Relaxed crystal structures

Be2TaN3 (P-3m1), relaxed in r2SCAN:
{"group": "P-3m1", "cell": {"a": 3.003, "c": 7.09}, "sites": [["Ta", "1a", 0, 0, 0], ["N", "2d", "1/3", "2/3", 0.1567], ["Be", "2d", "1/3", "2/3", 0.3965], ["N", "1b", 0, 0, 0.5]]}

Ca2TaN3 (C2/m), relaxed in LDA:
{"group": "C2/m", "cell": {"a": 5.589, "b": 9.675, "c": 5.762, "beta": 109.04}, "sites": [["Ta", "4g", 0, 0.1675, 0], ["Ca", "2b", 0, 0.5, 0], ["Ca", "2c", 0, 0, 0.5], ["Ca", "4h", 0, 0.6638, 0.5], ["N", "4i", 0.2067, 0, 0.2149], ["N", "8j", 0.2541, 0.3173, 0.2141]]}
